Relaxed structures from a DFT study of MoO2Cl2 adsorbed on Mo/Si-terminated tetragonal MoSi2(110)

They can include metastable forms and reference structures, such as a clean host or a free molecule. Learned potentials proposed many of the starting structures, and made any amorphous part.

A slab (Cl2Mo29O2Si56), relaxed in rev-vdW-DF2 with the first 42 atoms held:
89
Lattice="12.0174 0 0 -6.0044 10.4182 0 0 0 22.5" pbc="T T F"
Si 10.746 0.245 6
Mo 8.155 0.744 6
Si 5.564 1.243 6
Si 3.021 1.733 6
Mo 0.43 2.232 6
Si 9.857 2.732 6
Si 7.314 3.222 6
Mo 4.723 3.721 6
Si 2.132 4.22 6
Si -0.411 4.71 6
Mo -3.002 5.209 6
Si 6.424 5.708 6
Si 3.881 6.198 6
Mo 1.29 6.697 6
Si -1.301 7.197 6
Si -3.844 7.686 6
Mo 5.583 8.186 6
Si 2.992 8.685 6
Si 0.449 9.175 6
Mo -2.142 9.674 6
Si -4.733 10.173 6
Mo 0 0 8.274
Si 9.426 0.499 8.274
Si 6.884 0.989 8.274
Mo 4.293 1.488 8.274
Si 1.702 1.988 8.274
Si -0.841 2.477 8.274
Mo 8.585 2.977 8.274
Si 5.994 3.476 8.274
Si 3.451 3.966 8.274
Mo 0.86 4.465 8.274
Si -1.731 4.964 8.274
Si 7.744 5.454 8.274
Mo 5.153 5.953 8.274
Si 2.562 6.452 8.274
Si 0.019 6.942 8.274
Mo -2.572 7.441 8.274
Si 6.854 7.941 8.274
Si 4.312 8.431 8.274
Mo 1.721 8.93 8.274
Si -0.871 9.429 8.274
Si -3.413 9.919 8.274
Mo 8.149 0.757 10.515
Mo 0.417 2.239 10.523
Mo 4.742 3.727 10.532
Si 2.088 4.241 10.489
Mo -2.991 5.213 10.508
Mo 5.582 8.183 10.516
Mo -2.143 9.679 10.521
Si 10.733 0.244 10.557
Si 5.575 1.247 10.585
Si 3.015 1.698 10.559
Si 9.85 2.731 10.565
Si 7.314 3.235 10.566
Si -0.421 4.709 10.601
Si 6.428 5.714 10.553
Si 3.87 6.213 10.614
Mo 1.293 6.684 10.565
Si -1.288 7.197 10.568
Si -3.845 7.692 10.561
Si 2.987 8.695 10.57
Si 0.449 9.183 10.567
Si -4.741 10.164 10.563
Si 3.295 3.784 12.496
Mo 8.565 3.009 12.716
Mo -2.568 7.435 12.698
Mo 1.715 8.956 12.72
Mo 5.984 10.402 12.703
Si 9.399 0.518 12.823
Si 6.902 0.993 12.842
Mo 4.266 1.468 12.771
Si 1.618 1.881 12.818
Si -0.849 2.459 12.825
Mo 0.895 4.393 12.814
Si -1.752 4.971 12.834
Si 7.784 5.473 12.756
Mo 5.156 5.981 12.775
Si 6.846 7.944 12.821
Si 4.315 8.43 12.814
Si -0.897 9.4 12.82
Si -3.404 9.892 12.821
Si 0.042 6.962 12.871
Si 6.025 3.393 13.014
Si 2.584 6.574 13.022
O 5.466 4.514 14.242
Mo 3.478 4.944 14.812
Cl 3.721 2.369 15.197
Cl 1.133 4.472 15.338
O 3.863 6.211 15.887

A slab (Cl2Mo29O2Si56), relaxed in rev-vdW-DF2 with the first 42 atoms held:
89
Lattice="12.0174 0 0 -6.0044 10.4182 0 0 0 22.5" pbc="T T F"
Si 10.746 0.245 6
Mo 8.155 0.744 6
Si 5.564 1.243 6
Si 3.021 1.733 6
Mo 0.43 2.232 6
Si 9.857 2.732 6
Si 7.314 3.222 6
Mo 4.723 3.721 6
Si 2.132 4.22 6
Si -0.411 4.71 6
Mo -3.002 5.209 6
Si 6.424 5.708 6
Si 3.881 6.198 6
Mo 1.29 6.697 6
Si -1.301 7.197 6
Si -3.844 7.686 6
Mo 5.583 8.186 6
Si 2.992 8.685 6
Si 0.449 9.175 6
Mo -2.142 9.674 6
Si -4.733 10.173 6
Mo 0 0 8.274
Si 9.426 0.499 8.274
Si 6.884 0.989 8.274
Mo 4.293 1.488 8.274
Si 1.702 1.988 8.274
Si -0.841 2.477 8.274
Mo 8.585 2.977 8.274
Si 5.994 3.476 8.274
Si 3.451 3.966 8.274
Mo 0.86 4.465 8.274
Si -1.731 4.964 8.274
Si 7.744 5.454 8.274
Mo 5.153 5.953 8.274
Si 2.562 6.452 8.274
Si 0.019 6.942 8.274
Mo -2.572 7.441 8.274
Si 6.854 7.941 8.274
Si 4.312 8.431 8.274
Mo 1.721 8.93 8.274
Si -0.871 9.429 8.274
Si -3.413 9.919 8.274
Mo 8.171 0.752 10.548
Si 5.537 1.259 10.505
Mo 0.44 2.236 10.513
Mo 4.728 3.703 10.544
Mo 9.017 5.2 10.53
Mo 1.291 6.691 10.514
Mo 5.574 8.196 10.514
Mo -2.151 9.693 10.526
Si 10.749 0.257 10.554
Si 3.015 1.736 10.593
Si 9.865 2.735 10.58
Si 7.329 3.226 10.617
Si 2.141 4.22 10.558
Si -0.419 4.715 10.571
Si 6.423 5.722 10.557
Si 3.88 6.203 10.559
Si -1.31 7.189 10.562
Si -3.853 7.694 10.554
Si 3 8.674 10.581
Si 0.439 9.13 10.559
Si -4.738 10.173 10.565
Si 6.728 0.764 12.557
Mo -0.021 0.036 12.706
Mo 0.877 4.461 12.695
Mo 5.151 5.968 12.71
Mo -2.605 7.447 12.699
Mo 4.332 1.465 12.826
Si 1.678 1.993 12.831
Si -0.792 2.512 12.786
Si 5.965 3.586 12.834
Si 3.45 3.993 12.837
Si 7.742 5.516 12.811
Si 2.544 6.437 12.82
Si 0.009 6.891 12.823
Si 6.824 7.975 12.818
Mo 1.682 8.864 12.751
Si -0.952 9.335 12.832
Si -3.419 9.92 12.83
Si 9.461 0.35 12.918
Mo 8.574 3.069 12.887
Si -1.754 5.015 12.873
Si 4.324 8.408 12.857
O 8.929 1.39 14.161
Mo 6.896 1.87 14.661
O 7.849 3.4 14.888
Cl 1.144 9.787 15.23
Cl 4.588 1.666 15.379

A slab (Cl2Mo29O2Si56), relaxed in rev-vdW-DF2 with the first 42 atoms held:
89
Lattice="12.0174 0 0 -6.0044 10.4182 0 0 0 22.5" pbc="T T F"
Si 10.746 0.245 6
Mo 8.155 0.744 6
Si 5.564 1.243 6
Si 3.021 1.733 6
Mo 0.43 2.232 6
Si 9.857 2.732 6
Si 7.314 3.222 6
Mo 4.723 3.721 6
Si 2.132 4.22 6
Si -0.411 4.71 6
Mo -3.002 5.209 6
Si 6.424 5.708 6
Si 3.881 6.198 6
Mo 1.29 6.697 6
Si -1.301 7.197 6
Si -3.844 7.686 6
Mo 5.583 8.186 6
Si 2.992 8.685 6
Si 0.449 9.175 6
Mo -2.142 9.674 6
Si -4.733 10.173 6
Mo 0 0 8.274
Si 9.426 0.499 8.274
Si 6.884 0.989 8.274
Mo 4.293 1.488 8.274
Si 1.702 1.988 8.274
Si -0.841 2.477 8.274
Mo 8.585 2.977 8.274
Si 5.994 3.476 8.274
Si 3.451 3.966 8.274
Mo 0.86 4.465 8.274
Si -1.731 4.964 8.274
Si 7.744 5.454 8.274
Mo 5.153 5.953 8.274
Si 2.562 6.452 8.274
Si 0.019 6.942 8.274
Mo -2.572 7.441 8.274
Si 6.854 7.941 8.274
Si 4.312 8.431 8.274
Mo 1.721 8.93 8.274
Si -0.871 9.429 8.274
Si -3.413 9.919 8.274
Mo 8.155 0.736 10.527
Mo 0.429 2.225 10.524
Mo 4.72 3.707 10.53
Mo -2.999 5.223 10.529
Mo 1.292 6.704 10.523
Mo 5.583 8.194 10.527
Si 0.478 9.17 10.521
Mo -2.142 9.674 10.542
Si -4.761 10.178 10.521
Si 10.728 0.251 10.584
Si 5.568 1.26 10.572
Si 3.024 1.752 10.57
Si 9.858 2.729 10.569
Si 7.312 3.225 10.565
Si 2.136 4.228 10.567
Si -0.415 4.701 10.567
Si 6.426 5.705 10.565
Si 3.88 6.201 10.569
Si -1.303 7.178 10.569
Si -3.847 7.67 10.573
Si 3.01 8.679 10.584
Mo 8.583 2.974 12.706
Mo 0.86 4.465 12.707
Mo 5.156 5.957 12.706
Mo 1.669 8.935 12.732
Si -0.807 9.416 12.675
Si -3.477 9.933 12.675
Mo -5.951 10.413 12.732
Si 6.947 1.022 12.802
Si 1.663 2.042 12.794
Si 5.963 3.51 12.839
Si 3.478 3.993 12.843
Si -1.757 4.936 12.843
Si 7.775 5.421 12.84
Si 0.058 6.888 12.794
Si 6.792 7.908 12.803
Si 9.409 0.489 12.878
Mo 4.287 1.46 12.921
Si -0.829 2.462 12.858
Si 2.55 6.468 12.859
Mo -2.566 7.47 12.921
Si 4.329 8.441 12.877
Mo -2.139 9.674 14.756
O 4.229 1.127 14.886
O -2.513 7.806 14.886
Cl 0.261 9.2 15.226
Cl -4.539 10.149 15.226

A slab (Cl2Mo29O2Si56), relaxed in rev-vdW-DF2 with the first 42 atoms held:
89
Lattice="12.0174 0 0 -6.0044 10.4182 0 0 0 22.5" pbc="T T F"
Si 10.746 0.245 6
Mo 8.155 0.744 6
Si 5.564 1.243 6
Si 3.021 1.733 6
Mo 0.43 2.232 6
Si 9.857 2.732 6
Si 7.314 3.222 6
Mo 4.723 3.721 6
Si 2.132 4.22 6
Si -0.411 4.71 6
Mo -3.002 5.209 6
Si 6.424 5.708 6
Si 3.881 6.198 6
Mo 1.29 6.697 6
Si -1.301 7.197 6
Si -3.844 7.686 6
Mo 5.583 8.186 6
Si 2.992 8.685 6
Si 0.449 9.175 6
Mo -2.142 9.674 6
Si -4.733 10.173 6
Mo 0 0 8.274
Si 9.426 0.499 8.274
Si 6.884 0.989 8.274
Mo 4.293 1.488 8.274
Si 1.702 1.988 8.274
Si -0.841 2.477 8.274
Mo 8.585 2.977 8.274
Si 5.994 3.476 8.274
Si 3.451 3.966 8.274
Mo 0.86 4.465 8.274
Si -1.731 4.964 8.274
Si 7.744 5.454 8.274
Mo 5.153 5.953 8.274
Si 2.562 6.452 8.274
Si 0.019 6.942 8.274
Mo -2.572 7.441 8.274
Si 6.854 7.941 8.274
Si 4.312 8.431 8.274
Mo 1.721 8.93 8.274
Si -0.871 9.429 8.274
Si -3.413 9.919 8.274
Si 10.77 0.242 10.535
Mo 8.163 0.748 10.534
Si 3.011 1.739 10.549
Mo 0.437 2.225 10.513
Mo 4.721 3.722 10.517
Mo 9.011 5.191 10.524
Mo 1.291 6.709 10.521
Mo 5.593 8.192 10.52
Mo -2.143 9.673 10.519
Si 5.563 1.242 10.582
Si 9.854 2.736 10.574
Si 7.308 3.203 10.59
Si 2.133 4.225 10.561
Si -0.416 4.715 10.563
Si 6.431 5.705 10.567
Si 3.88 6.2 10.565
Si -1.296 7.199 10.56
Si -3.845 7.681 10.565
Si 2.984 8.679 10.579
Si 0.45 9.193 10.599
Si -4.713 10.167 10.573
Mo 11.984 0.014 12.749
Si 9.468 0.451 12.682
Mo 4.235 1.508 12.694
Mo 0.862 4.48 12.702
Mo 5.159 5.954 12.711
Mo -2.574 7.424 12.704
Si 1.679 1.996 12.841
Si -0.757 2.514 12.778
Si 5.951 3.481 12.79
Si 3.458 3.986 12.828
Si -1.776 4.978 12.836
Si 7.769 5.458 12.834
Si 2.532 6.452 12.817
Si 0.035 6.91 12.819
Si 6.842 7.955 12.841
Si 4.353 8.376 12.792
Mo 1.732 8.947 12.826
Si -0.941 9.403 12.819
Si -3.412 9.897 12.845
Mo 8.606 2.955 12.881
Si 6.597 0.929 13.203
Mo 8.395 0.895 14.829
O 6.484 1.053 14.932
O 8.784 2.692 14.872
Cl 10.883 0.282 15.225
Cl 2.032 8.87 15.325

A slab (Cl2Mo29O2Si56), relaxed in rev-vdW-DF2 with the first 42 atoms held:
89
Lattice="12.0174 0 0 -6.0044 10.4182 0 0 0 22.5" pbc="T T F"
Si 10.746 0.245 6
Mo 8.155 0.744 6
Si 5.564 1.243 6
Si 3.021 1.733 6
Mo 0.43 2.232 6
Si 9.857 2.732 6
Si 7.314 3.222 6
Mo 4.723 3.721 6
Si 2.132 4.22 6
Si -0.411 4.71 6
Mo -3.002 5.209 6
Si 6.424 5.708 6
Si 3.881 6.198 6
Mo 1.29 6.697 6
Si -1.301 7.197 6
Si -3.844 7.686 6
Mo 5.583 8.186 6
Si 2.992 8.685 6
Si 0.449 9.175 6
Mo -2.142 9.674 6
Si -4.733 10.173 6
Mo 0 0 8.274
Si 9.426 0.499 8.274
Si 6.884 0.989 8.274
Mo 4.293 1.488 8.274
Si 1.702 1.988 8.274
Si -0.841 2.477 8.274
Mo 8.585 2.977 8.274
Si 5.994 3.476 8.274
Si 3.451 3.966 8.274
Mo 0.86 4.465 8.274
Si -1.731 4.964 8.274
Si 7.744 5.454 8.274
Mo 5.153 5.953 8.274
Si 2.562 6.452 8.274
Si 0.019 6.942 8.274
Mo -2.572 7.441 8.274
Si 6.854 7.941 8.274
Si 4.312 8.431 8.274
Mo 1.721 8.93 8.274
Si -0.871 9.429 8.274
Si -3.413 9.919 8.274
Mo 8.152 0.744 10.518
Mo 0.423 2.222 10.523
Mo 4.723 3.708 10.521
Mo -2.996 5.229 10.532
Mo 1.291 6.698 10.518
Mo 5.579 8.196 10.52
Si 0.47 9.174 10.532
Mo -2.136 9.667 10.549
Si -4.76 10.176 10.545
Si 10.723 0.251 10.575
Si 5.575 1.247 10.588
Si 3.027 1.739 10.577
Si 9.857 2.734 10.569
Si 7.311 3.221 10.566
Si 2.134 4.222 10.563
Si -0.416 4.706 10.573
Si 6.428 5.701 10.564
Si 3.882 6.194 10.563
Si -1.289 7.189 10.572
Si -3.842 7.682 10.575
Si 3.005 8.679 10.57
Mo 8.587 2.985 12.706
Mo 0.863 4.464 12.711
Mo 5.154 5.936 12.706
Mo 1.726 8.922 12.701
Si -3.477 9.972 12.707
Si 9.411 0.508 12.846
Mo 4.269 1.455 12.832
Si 1.665 2.047 12.794
Si 5.977 3.493 12.824
Si 3.477 3.976 12.812
Si 7.789 5.433 12.847
Si 2.562 6.45 12.836
Si 0.086 6.925 12.817
Si 6.78 7.891 12.784
Si -0.763 9.453 12.751
Mo -5.969 10.397 12.769
Si 6.953 0.992 12.857
Si -0.825 2.465 12.854
Si -1.758 4.95 12.852
Mo -2.588 7.496 12.9
Si 4.328 8.42 12.858
Mo -2.042 9.509 14.84
O -2.733 7.756 14.857
Cl -4.891 10.143 15.148
Cl 3.984 1.52 15.321
O -0.362 9.292 15.259
